Relaxed structures from a DFT study of Zn on Ga's site at the I2 stacking fault on (0001) in GaN (P63mc)

They can include metastable forms and reference structures, such as a clean host or a free molecule. Learned potentials proposed many of the starting structures, and made any amorphous part.

A guest at one site (Ga119N120Zn, charge -1), relaxed in r2SCAN:
240
Lattice="9.551 -5.5143 0 0 11.0286 0 -1.5918 -0.9191 25.9299" pbc="T T T"
N 4.776 -2.757 1.945
N 7.96 -2.757 1.945
N 0.001 0 1.945
N 3.184 0 1.945
N 6.368 0 1.945
N 1.593 2.757 1.945
N 4.776 2.757 1.944
N 7.96 2.757 1.945
N 0.001 5.515 1.945
N 3.184 5.515 1.945
N 6.368 5.514 1.945
N 1.593 8.272 1.945
Ga 6.368 -3.676 2.589
Ga 1.593 -0.919 2.589
Ga 4.776 -0.919 2.589
Ga 7.96 -0.919 2.589
Ga 0.001 1.838 2.589
Ga 3.184 1.838 2.589
Ga 6.368 1.838 2.589
Ga 1.593 4.595 2.589
Ga 4.776 4.595 2.589
Ga 7.96 4.596 2.589
Ga 0.001 7.353 2.589
Ga 3.184 7.353 2.589
N 6.369 -3.676 4.536
N 1.593 -0.919 4.536
N 4.776 -0.919 4.537
N 7.96 -0.919 4.536
N 0.001 1.838 4.536
N 3.184 1.838 4.536
N 6.368 1.838 4.536
N 1.593 4.596 4.537
N 4.776 4.595 4.536
N 7.96 4.595 4.537
N 0.001 7.353 4.536
N 3.184 7.353 4.536
Ga 4.776 -2.757 5.184
Ga 7.96 -2.757 5.186
Ga 0.001 0 5.186
Ga 3.184 0 5.186
Ga 6.369 0 5.184
Ga 1.593 2.757 5.186
Ga 4.776 2.757 5.186
Ga 7.96 2.757 5.184
Ga 0 5.515 5.184
Ga 3.185 5.515 5.184
Ga 6.367 5.515 5.184
Ga 1.593 8.272 5.186
N 4.777 -2.759 7.128
N 7.96 -2.757 7.13
N 0 0 7.129
N 3.185 0 7.129
N 6.37 0.001 7.128
N 1.593 2.758 7.129
N 4.776 2.757 7.13
N 7.959 2.756 7.128
N -0.001 5.516 7.128
N 3.186 5.516 7.128
N 6.366 5.515 7.128
N 1.593 8.272 7.13
Ga 6.369 -3.676 7.782
Ga 1.593 -0.917 7.785
Ga 4.778 -0.92 7.778
Ga 7.961 -0.919 7.782
Ga 0.002 1.838 7.785
Ga 3.183 1.838 7.785
Ga 6.367 1.838 7.782
Ga 1.593 4.597 7.778
Ga 4.775 4.595 7.782
Ga 7.958 4.595 7.778
Ga 0.001 7.354 7.782
Ga 3.185 7.354 7.782
N 6.37 -3.678 9.726
N 1.593 -0.917 9.724
N 4.784 -0.923 9.714
N 7.963 -0.919 9.726
N 0.002 1.838 9.724
N 3.183 1.838 9.724
N 6.366 1.836 9.726
N 1.593 4.604 9.714
N 4.773 4.595 9.726
N 7.952 4.591 9.714
N 0 7.356 9.726
N 3.185 7.356 9.726
Ga 4.779 -2.755 10.374
Ga 7.965 -2.76 10.375
Ga -0.002 -0.001 10.388
Ga 3.187 -0.001 10.388
Ga 6.367 -0.003 10.374
Ga 1.593 2.761 10.388
Ga 4.771 2.754 10.375
Ga 7.957 2.76 10.374
Ga 0.004 5.516 10.374
Ga 3.181 5.516 10.374
Ga 6.369 5.511 10.374
Ga 1.593 8.278 10.375
N 4.784 -2.765 12.323
N 7.96 -2.757 12.323
N -0.055 -0.032 12.299
N 3.24 -0.032 12.299
N 6.379 -0.002 12.323
N 7.952 2.749 12.323
N 1.593 2.822 12.299
N 4.776 2.757 12.323
N -0.003 5.526 12.323
N 3.188 5.526 12.323
N 6.357 5.512 12.323
N 1.593 8.272 12.323
Ga 7.971 -4.605 12.955
Ga 3.188 -1.823 12.955
Ga 6.371 -1.839 12.959
Zn 1.593 0.919 12.963
Ga 4.765 0.909 12.955
Ga 7.96 0.919 12.962
Ga 0.015 3.672 12.955
Ga 3.17 3.672 12.955
Ga 6.365 3.675 12.959
Ga 1.593 6.437 12.959
Ga 4.776 6.434 12.962
Ga -0.003 9.205 12.955
N 7.958 -4.593 14.919
N 3.184 -1.841 14.919
N 6.367 -1.837 14.919
N 4.778 0.921 14.919
N 7.96 0.919 14.921
N -0.002 3.677 14.919
N 3.187 3.677 14.919
N 6.369 3.677 14.919
N 1.593 6.432 14.919
N 4.776 6.434 14.921
N 0.001 9.188 14.919
N 1.593 0.919 14.994
Ga 6.371 -3.677 15.552
Ga 1.593 -0.905 15.552
Ga 4.772 -0.916 15.551
Ga 7.962 -0.921 15.552
Ga 0.013 1.831 15.552
Ga 3.172 1.831 15.552
Ga 6.365 1.838 15.552
Ga 1.593 4.59 15.551
Ga 4.774 4.593 15.552
Ga 7.964 4.598 15.551
Ga 0.001 7.355 15.552
Ga 3.184 7.355 15.552
N 6.366 -3.675 17.513
N 1.593 -0.928 17.524
N 4.776 -0.919 17.513
N 7.959 -0.918 17.513
N -0.007 1.843 17.524
N 3.192 1.843 17.524
N 6.37 1.839 17.513
N 1.593 4.595 17.513
N 4.778 4.596 17.513
N 7.96 4.596 17.513
N 0 7.351 17.513
N 3.185 7.351 17.513
Ga 7.96 -4.594 18.146
Ga 3.184 -1.839 18.146
Ga 6.367 -1.837 18.143
Ga 1.593 0.919 18.132
Ga 4.777 0.92 18.146
Ga 7.96 0.919 18.144
Ga -0.001 3.676 18.146
Ga 3.186 3.676 18.146
Ga 6.369 3.677 18.143
Ga 1.593 6.432 18.143
Ga 4.776 6.434 18.144
Ga 0.002 9.19 18.146
N 7.958 -4.596 20.106
N 3.186 -1.839 20.106
N 6.369 -1.838 20.103
N 1.593 0.919 20.1
N 4.778 0.918 20.106
N 7.96 0.919 20.103
N 0.001 3.679 20.106
N 3.184 3.679 20.106
N 6.368 3.676 20.103
N 1.593 6.434 20.103
N 4.776 6.434 20.103
N -0.001 9.19 20.106
Ga 6.368 -3.676 20.737
Ga 1.593 -0.918 20.733
Ga 4.777 -0.919 20.738
Ga 7.96 -0.919 20.737
Ga 0.002 1.838 20.733
Ga 3.183 1.838 20.733
Ga 6.368 1.838 20.737
Ga 1.593 4.596 20.738
Ga 4.776 4.596 20.737
Ga 7.959 4.595 20.738
Ga 0.001 7.352 20.737
Ga 3.184 7.352 20.737
N 6.368 -3.676 22.694
N 1.593 -0.919 22.692
N 4.776 -0.919 22.694
N 7.959 -0.919 22.694
N 0.001 1.838 22.692
N 3.184 1.838 22.692
N 6.368 1.839 22.694
N 1.593 4.596 22.694
N 4.777 4.596 22.694
N 7.96 4.595 22.694
N 0.001 7.352 22.694
N 3.184 7.352 22.694
Ga 7.96 -4.595 23.329
Ga 3.184 -1.838 23.329
Ga 6.368 -1.838 23.331
Ga 1.593 0.919 23.328
Ga 4.776 0.92 23.329
Ga 7.96 0.919 23.331
Ga 0.001 3.676 23.329
Ga 3.184 3.676 23.329
Ga 6.368 3.676 23.331
Ga 1.593 6.433 23.331
Ga 4.776 6.434 23.331
Ga 0.001 9.191 23.329
N 7.96 -4.595 25.283
N 3.184 -1.838 25.283
N 6.368 -1.838 25.284
N 1.592 0.919 25.283
N 4.776 0.919 25.283
N 7.96 0.919 25.284
N 0.001 3.676 25.283
N 3.184 3.676 25.283
N 6.368 3.676 25.284
N 1.593 6.434 25.284
N 4.776 6.434 25.284
N 0.001 9.191 25.283
Ga 3.184 -3.676 25.924
Ga 6.368 -3.676 25.924
Ga -1.591 -0.919 25.924
Ga 1.593 -0.919 25.924
Ga 4.776 -0.919 25.924
Ga 0.001 1.838 25.924
Ga 3.184 1.838 25.924
Ga 6.368 1.838 25.924
Ga -1.591 4.595 25.924
Ga 1.592 4.595 25.924
Ga 4.776 4.595 25.924
Ga 0.001 7.353 25.924

A guest at one site (Ga119N120Zn, charge -1), relaxed in r2SCAN:
240
Lattice="9.551 -5.5143 0 0 11.0286 0 -1.5918 -0.9191 25.9299" pbc="T T T"
Ga 7.959 -2.757 -0.003
Ga 7.959 2.757 -0.003
Ga 6.367 5.514 -0.003
Ga 1.592 8.271 -0.003
N 4.775 -2.757 1.944
N 7.959 -2.757 1.944
N 0 0 1.944
N 3.184 0 1.944
N 6.367 0 1.944
N 1.592 2.757 1.944
N 4.776 2.757 1.944
N 7.959 2.757 1.944
N 0 5.514 1.944
N 3.184 5.514 1.944
N 6.367 5.514 1.944
N 1.592 8.271 1.944
Ga 6.367 -3.676 2.592
Ga 1.591 -0.919 2.593
Ga 4.776 -0.919 2.593
Ga 7.959 -0.919 2.593
Ga 0 1.837 2.593
Ga 3.184 1.838 2.592
Ga 6.367 1.838 2.593
Ga 1.592 4.595 2.593
Ga 4.775 4.595 2.593
Ga 7.96 4.595 2.593
Ga 0 7.352 2.592
Ga 3.184 7.352 2.593
N 6.366 -3.676 4.535
N 1.592 -0.919 4.537
N 4.776 -0.92 4.537
N 7.959 -0.918 4.537
N 0 1.838 4.537
N 3.185 1.839 4.535
N 6.366 1.838 4.537
N 1.592 4.596 4.537
N 4.775 4.594 4.537
N 7.959 4.595 4.537
N 0 7.351 4.535
N 3.185 7.352 4.537
Ga 4.775 -2.757 5.19
Ga 7.959 -2.758 5.188
Ga 0 0 5.196
Ga 3.184 0 5.188
Ga 6.367 0 5.189
Ga 1.592 2.757 5.188
Ga 4.775 2.757 5.19
Ga 7.96 2.757 5.188
Ga 0 5.514 5.19
Ga 3.184 5.514 5.189
Ga 6.367 5.515 5.188
Ga 1.591 8.271 5.188
N 4.774 -2.756 7.134
N 7.955 -2.756 7.126
N 0 0 7.132
N 3.187 0.003 7.126
N 6.367 0 7.132
N 1.596 2.759 7.126
N 4.778 2.758 7.134
N 7.96 2.753 7.126
N 0 5.512 7.134
N 3.184 5.514 7.132
N 6.364 5.517 7.126
N 1.591 8.267 7.126
Ga 6.369 -3.677 7.781
Ga 1.593 -0.92 7.797
Ga 4.773 -0.917 7.784
Ga 7.958 -0.922 7.784
Ga 0 1.839 7.797
Ga 3.182 1.837 7.781
Ga 6.37 1.839 7.784
Ga 1.593 4.592 7.784
Ga 4.778 4.597 7.784
Ga 7.958 4.594 7.797
Ga 0 7.354 7.781
Ga 3.181 7.353 7.784
N 6.367 -3.676 9.729
N 1.649 -0.952 9.707
N 4.787 -0.92 9.731
N 7.954 -0.909 9.731
N 3.184 1.838 9.729
N 6.361 1.829 9.731
N 0 1.904 9.707
N 1.597 4.605 9.731
N 4.764 4.594 9.731
N 7.902 4.562 9.706
N 3.19 7.343 9.731
N 0 7.352 9.729
Ga 4.777 -2.758 10.363
Ga 7.973 -2.762 10.36
Zn 0 0 10.376
Ga 3.173 -0.009 10.36
Ga 6.367 0 10.368
Ga 1.578 2.752 10.36
Ga 4.774 2.756 10.363
Ga 7.957 2.771 10.36
Ga 0 5.516 10.363
Ga 3.184 5.514 10.368
Ga 6.379 5.505 10.36
Ga 1.594 8.286 10.36
N 4.774 -2.756 12.323
N 7.956 -2.757 12.325
N 3.186 0.002 12.325
N 6.367 0 12.328
N 1.595 2.757 12.325
N 4.777 2.758 12.323
N 7.96 2.754 12.325
N 0 5.512 12.323
N 3.184 5.514 12.328
N 6.366 5.517 12.325
N 1.591 8.269 12.325
N 0 0 12.401
Ga 7.972 -4.603 12.958
Ga 3.179 -1.836 12.954
Ga 6.368 -1.841 12.956
Ga 1.579 0.912 12.958
Ga 4.773 0.919 12.956
Ga 7.961 0.921 12.956
Ga 0 3.67 12.954
Ga 3.183 3.674 12.956
Ga 6.372 3.679 12.954
Ga 1.59 6.435 12.956
Ga 4.778 6.433 12.956
Ga 0 9.205 12.958
N 7.951 -4.591 14.933
N 3.182 -1.838 14.918
N 6.365 -1.838 14.919
N 1.6 0.924 14.933
N 4.777 0.921 14.92
N 7.96 0.916 14.919
N 0 3.675 14.918
N 3.186 3.677 14.919
N 6.369 3.677 14.918
N 1.591 6.431 14.92
N 4.774 6.435 14.92
N 0 9.181 14.933
Ga 6.365 -3.675 15.557
Ga 1.589 -0.918 15.553
Ga 4.774 -0.918 15.552
Ga 7.959 -0.922 15.552
Ga 0 1.834 15.553
Ga 3.186 1.839 15.557
Ga 6.369 1.839 15.552
Ga 1.592 4.593 15.552
Ga 4.777 4.596 15.552
Ga 7.962 4.597 15.553
Ga 0 7.35 15.557
Ga 3.181 7.353 15.552
N 6.364 -3.675 17.516
N 1.592 -0.92 17.514
N 4.775 -0.918 17.512
N 7.959 -0.92 17.512
N 0 1.838 17.514
N 3.186 1.839 17.516
N 6.368 1.838 17.512
N 1.592 4.594 17.512
N 4.776 4.596 17.512
N 7.959 4.595 17.514
N 0 7.349 17.516
N 3.183 7.352 17.512
Ga 7.958 -4.595 18.144
Ga 3.183 -1.838 18.145
Ga 6.366 -1.838 18.146
Ga 1.592 0.919 18.144
Ga 4.777 0.919 18.146
Ga 7.959 0.918 18.146
Ga 0 3.675 18.145
Ga 3.185 3.677 18.146
Ga 6.368 3.676 18.145
Ga 1.592 6.432 18.146
Ga 4.774 6.434 18.146
Ga 0 9.189 18.144
N 7.959 -4.595 20.102
N 3.184 -1.839 20.102
N 6.367 -1.838 20.103
N 1.592 0.919 20.102
N 4.776 0.919 20.103
N 7.959 0.918 20.103
N 0 3.676 20.102
N 3.184 3.677 20.103
N 6.367 3.676 20.102
N 1.592 6.433 20.103
N 4.775 6.433 20.103
N 0 9.19 20.102
Ga 6.367 -3.676 20.738
Ga 1.592 -0.919 20.738
Ga 4.775 -0.919 20.739
Ga 7.959 -0.919 20.739
Ga 0 1.838 20.738
Ga 3.184 1.838 20.738
Ga 6.367 1.838 20.739
Ga 1.592 4.595 20.739
Ga 4.776 4.595 20.739
Ga 7.959 4.595 20.738
Ga 0 7.352 20.738
Ga 3.184 7.352 20.739
N 6.367 -3.676 22.692
N 1.592 -0.919 22.692
N 4.775 -0.919 22.692
N 7.959 -0.919 22.692
N 0 1.838 22.692
N 3.184 1.838 22.692
N 6.367 1.838 22.692
N 1.592 4.595 22.692
N 4.776 4.595 22.692
N 7.959 4.595 22.692
N 0 7.352 22.692
N 3.184 7.352 22.692
Ga 7.959 -4.595 23.332
Ga 3.183 -1.838 23.333
Ga 6.367 -1.838 23.333
Ga 1.592 0.919 23.332
Ga 4.776 0.919 23.333
Ga 7.959 0.919 23.333
Ga 0 3.676 23.333
Ga 3.184 3.676 23.333
Ga 6.368 3.676 23.333
Ga 1.592 6.433 23.333
Ga 4.776 6.433 23.333
Ga 0 9.19 23.332
N 7.959 -4.595 25.282
N 3.184 -1.838 25.283
N 6.367 -1.838 25.283
N 1.592 0.919 25.282
N 4.776 0.919 25.283
N 7.959 0.919 25.283
N 0 3.676 25.283
N 3.184 3.676 25.283
N 6.367 3.676 25.283
N 1.592 6.433 25.283
N 4.776 6.433 25.283
N 0 9.19 25.282
Ga 3.184 -3.676 25.927
Ga -1.592 -0.919 25.927
Ga 1.592 -0.919 25.927
Ga 4.775 -0.919 25.927
Ga 0 1.838 25.927
Ga 3.184 1.838 25.927
Ga -1.592 4.595 25.927
Ga 1.592 4.595 25.927

A guest at one site (Ga119N120Zn, charge -1), relaxed in r2SCAN:
240
Lattice="9.551 -5.5143 0 0 11.0286 0 -1.5918 -0.9191 25.9299" pbc="T T T"
N 4.776 -2.757 1.947
N 7.96 -2.757 1.947
N 0.001 0 1.947
N 3.184 0 1.946
N 6.368 0 1.946
N 1.592 2.757 1.946
N 4.776 2.757 1.945
N 7.96 2.757 1.946
N 0.001 5.514 1.947
N 3.184 5.514 1.946
N 6.368 5.514 1.946
N 1.592 8.271 1.947
Ga 6.368 -3.676 2.587
Ga 1.593 -0.919 2.587
Ga 4.776 -0.919 2.586
Ga 7.96 -0.919 2.587
Ga 0.001 1.838 2.587
Ga 3.184 1.838 2.586
Ga 6.368 1.838 2.586
Ga 1.593 4.595 2.586
Ga 4.776 4.595 2.586
Ga 7.96 4.595 2.587
Ga 0 7.352 2.587
Ga 3.184 7.352 2.587
N 6.368 -3.676 4.537
N 1.592 -0.919 4.537
N 4.776 -0.919 4.537
N 7.96 -0.919 4.538
N 0.001 1.838 4.537
N 3.184 1.838 4.537
N 6.368 1.838 4.537
N 1.593 4.595 4.537
N 4.776 4.595 4.537
N 7.96 4.595 4.537
N 0.001 7.352 4.537
N 3.184 7.353 4.538
Ga 4.776 -2.757 5.182
Ga 7.96 -2.757 5.182
Ga 0 0 5.182
Ga 3.184 0 5.182
Ga 6.368 0 5.182
Ga 1.593 2.757 5.182
Ga 4.776 2.757 5.182
Ga 7.96 2.757 5.182
Ga 0.001 5.514 5.182
Ga 3.184 5.514 5.182
Ga 6.368 5.514 5.182
Ga 1.592 8.272 5.182
N 4.777 -2.757 7.129
N 7.96 -2.758 7.129
N 0 0 7.129
N 3.184 0 7.129
N 6.368 0 7.129
N 1.593 2.757 7.129
N 4.776 2.757 7.129
N 7.96 2.757 7.129
N 0.001 5.515 7.129
N 3.184 5.515 7.129
N 6.367 5.515 7.129
N 1.592 8.272 7.129
Ga 6.368 -3.676 7.779
Ga 1.593 -0.919 7.778
Ga 4.776 -0.919 7.778
Ga 7.961 -0.92 7.777
Ga 0.001 1.838 7.778
Ga 3.184 1.838 7.778
Ga 6.368 1.838 7.778
Ga 1.593 4.595 7.778
Ga 4.776 4.595 7.778
Ga 7.959 4.595 7.777
Ga 0.001 7.352 7.779
Ga 3.184 7.354 7.777
N 6.368 -3.676 9.725
N 1.592 -0.919 9.722
N 4.776 -0.919 9.722
N 7.963 -0.921 9.721
N 0.001 1.838 9.722
N 3.184 1.838 9.722
N 6.368 1.838 9.722
N 1.593 4.595 9.722
N 4.776 4.595 9.722
N 7.957 4.594 9.721
N 0.001 7.352 9.725
N 3.184 7.356 9.721
Ga 4.776 -2.755 10.373
Ga 7.962 -2.758 10.373
Ga -0.002 -0.001 10.37
Ga 3.184 0.001 10.376
Ga 6.37 -0.001 10.37
Ga 1.594 2.756 10.376
Ga 4.775 2.756 10.376
Ga 7.958 2.756 10.373
Ga 0.002 5.513 10.373
Ga 3.184 5.517 10.37
Ga 6.366 5.513 10.373
Ga 1.593 8.273 10.373
N 4.777 -2.754 12.319
N 7.962 -2.759 12.319
N -0.007 -0.004 12.307
N 3.184 0.001 12.316
N 6.375 -0.004 12.307
N 1.594 2.757 12.316
N 4.775 2.757 12.316
N 7.958 2.755 12.319
N 0.004 5.513 12.319
N 3.184 5.523 12.307
N 6.365 5.513 12.319
N 1.592 8.274 12.319
Ga 7.96 -4.599 12.969
Ga 3.184 -1.831 12.971
Ga 6.371 -1.836 12.969
Ga 1.59 0.917 12.982
Ga 4.779 0.917 12.982
Ga 7.959 0.916 12.969
Ga 0.006 3.673 12.971
Ga 3.184 3.679 12.982
Ga 6.362 3.673 12.971
Ga 1.596 6.434 12.969
Ga 4.773 6.435 12.969
Ga -0.002 9.193 12.969
N 7.948 -4.598 14.918
N 3.184 -1.837 14.919
N 6.376 -1.847 14.918
N 1.536 0.886 14.893
N 4.833 0.886 14.893
N 7.971 0.916 14.918
N 0.002 3.676 14.919
N 3.184 3.741 14.893
N 6.367 3.676 14.919
N 1.589 6.445 14.918
N 4.779 6.445 14.918
N -0.008 9.182 14.918
Ga 6.368 -3.676 15.558
Ga 1.588 -0.904 15.551
Ga 4.78 -0.904 15.551
Ga 7.963 -0.921 15.556
Ga 0.011 1.827 15.551
Zn 3.184 1.838 15.557
Ga 6.357 1.827 15.551
Ga 1.607 4.591 15.551
Ga 4.761 4.592 15.551
Ga 7.957 4.593 15.556
Ga 0.001 7.352 15.558
Ga 3.184 7.356 15.556
N 6.368 -3.676 17.515
N 1.59 -0.92 17.513
N 4.778 -0.92 17.513
N 7.96 -0.92 17.513
N -0.002 1.837 17.513
N 6.37 1.837 17.513
N 1.592 4.598 17.513
N 4.776 4.598 17.513
N 7.959 4.595 17.513
N 0 7.352 17.515
N 3.184 7.353 17.513
N 3.184 1.838 17.585
Ga 7.962 -4.595 18.144
Ga 3.184 -1.833 18.141
Ga 6.366 -1.836 18.144
Ga 1.605 0.926 18.143
Ga 4.764 0.926 18.143
Ga 7.957 0.92 18.144
Ga 0.005 3.674 18.141
Ga 3.184 3.662 18.143
Ga 6.364 3.674 18.141
Ga 1.593 6.431 18.144
Ga 4.775 6.431 18.144
Ga 0.002 9.192 18.144
N 7.958 -4.596 20.105
N 3.184 -1.838 20.104
N 6.369 -1.839 20.105
N 1.585 0.915 20.116
N 4.784 0.915 20.116
N 7.961 0.918 20.105
N 0.001 3.676 20.104
N 3.184 3.685 20.116
N 6.367 3.676 20.104
N 1.592 6.435 20.105
N 4.776 6.435 20.105
N -0.001 9.189 20.105
Ga 6.368 -3.676 20.735
Ga 1.591 -0.919 20.737
Ga 4.777 -0.919 20.737
Ga 7.961 -0.92 20.735
Ga 0 1.837 20.737
Ga 3.184 1.838 20.724
Ga 6.368 1.837 20.737
Ga 1.593 4.596 20.737
Ga 4.775 4.596 20.737
Ga 7.959 4.595 20.735
Ga 0.001 7.352 20.735
Ga 3.184 7.354 20.735
N 6.368 -3.676 22.695
N 1.592 -0.921 22.698
N 4.776 -0.921 22.698
N 7.959 -0.919 22.695
N -0.001 1.839 22.698
N 3.184 1.838 22.692
N 6.37 1.839 22.698
N 1.591 4.596 22.698
N 4.778 4.596 22.698
N 7.96 4.595 22.695
N 0.001 7.352 22.695
N 3.184 7.352 22.695
Ga 7.96 -4.595 23.329
Ga 3.184 -1.839 23.33
Ga 6.368 -1.838 23.329
Ga 1.593 0.92 23.325
Ga 4.775 0.92 23.325
Ga 7.96 0.919 23.329
Ga 0 3.677 23.33
Ga 3.184 3.675 23.325
Ga 6.369 3.677 23.33
Ga 1.592 6.434 23.329
Ga 4.776 6.434 23.329
Ga 0 9.19 23.329
N 7.959 -4.596 25.286
N 3.184 -1.838 25.286
N 6.368 -1.838 25.286
N 1.592 0.919 25.284
N 4.776 0.919 25.284
N 7.96 0.919 25.286
N 0 3.676 25.286
N 3.184 3.676 25.284
N 6.368 3.676 25.286
N 1.593 6.434 25.286
N 4.776 6.434 25.286
N 0 9.19 25.286
Ga 3.184 -3.676 25.923
Ga 6.368 -3.676 25.923
Ga -1.591 -0.919 25.923
Ga 1.592 -0.919 25.922
Ga 4.776 -0.919 25.922
Ga 0.001 1.838 25.922
Ga 3.184 1.838 25.92
Ga 6.368 1.838 25.922
Ga -1.591 4.595 25.923
Ga 1.593 4.595 25.922
Ga 4.776 4.595 25.922
Ga 0.001 7.352 25.923
